Relaxed surfaces of Ba2SnO4 (I4/mmm)

Miller indices refer to the conventional cell with roughly a = 4.1 Å, c = 13.3 Å. A slab's termination, or an adsorbate's site, needn't be the most stable one. Unless it was free, the lattice is the bulk crystal's, which may come from another functional.

A (001) slab (4 Ba, 8 O and 2 Sn atoms), relaxed in RPBE:
14
Lattice="4.2623 0 0 0 4.2623 0 0 0 26.7224" pbc="T T F"
O 0 0 7.921
Ba 2.131 2.131 8.064
Sn 0 0 9.991
O 2.131 0 9.996
O 0 2.131 9.996
Ba 2.131 2.131 11.96
O 0 0 12.096
O 2.131 2.131 14.626
Ba 0 0 14.762
O 2.131 0 16.727
O 0 2.131 16.727
Sn 2.131 2.131 16.732
Ba 0 0 18.658
O 2.131 2.131 18.801

A (001) slab with H added as an adsorbate (8 Ba, 1 H, 16 O and 4 Sn atoms, net moment 0.1 μB), relaxed in RPBE with the first 18 atoms held:
29
Lattice="4.2623 4.2623 0 -4.2623 4.2623 0 0 0 26.7224" pbc="T T F"
O 0 0 6.671
O 0 4.262 6.671
Ba -2.131 2.131 6.814
Ba 2.131 2.131 6.814
Sn 0 0 8.741
O 0 2.131 8.746
O -2.131 4.262 8.746
Sn 0 4.262 8.741
O 2.131 4.262 8.746
O 0 6.393 8.746
Ba -2.131 2.131 10.71
Ba 2.131 2.131 10.71
O 0 0 10.846
O 0 4.262 10.846
O -2.131 2.131 13.376
O 2.131 2.131 13.376
Ba 0 0 13.512
Ba 0 4.262 13.512
Sn -2.125 6.393 15.427
O -0.001 2.132 15.566
O -2.149 4.261 15.612
O 2.116 4.263 15.612
Sn 2.113 6.394 15.581
O -0.002 6.392 15.652
Ba -0.058 0.117 17.561
Ba -0.059 4.144 17.562
O -1.985 2.133 17.681
O 1.723 2.13 18.598
H 1.799 2.131 19.571

A (001) slab (8 Ba, 16 O and 4 Sn atoms), relaxed in RPBE with the first 18 atoms held:
28
Lattice="4.2623 4.2623 0 -4.2623 4.2623 0 0 0 26.7224" pbc="T T F"
O 0 0 6.671
O 0 4.262 6.671
Ba -2.131 2.131 6.814
Ba 2.131 2.131 6.814
Sn 0 0 8.741
O 0 2.131 8.746
O -2.131 4.262 8.746
Sn 0 4.262 8.741
O 2.131 4.262 8.746
O 0 6.393 8.746
Ba -2.131 2.131 10.71
Ba 2.131 2.131 10.71
O 0 0 10.846
O 0 4.262 10.846
O -2.131 2.131 13.376
O 2.131 2.131 13.376
Ba 0 0 13.512
Ba 0 4.262 13.512
Sn -2.131 2.131 15.482
O 0.001 2.132 15.474
Sn 2.132 2.131 15.482
O -2.132 4.262 15.479
O 2.131 4.262 15.479
O 0 6.393 15.485
Ba 0.001 0.005 17.408
Ba 0.001 4.258 17.408
O -2.122 2.131 17.552
O 2.124 2.131 17.552
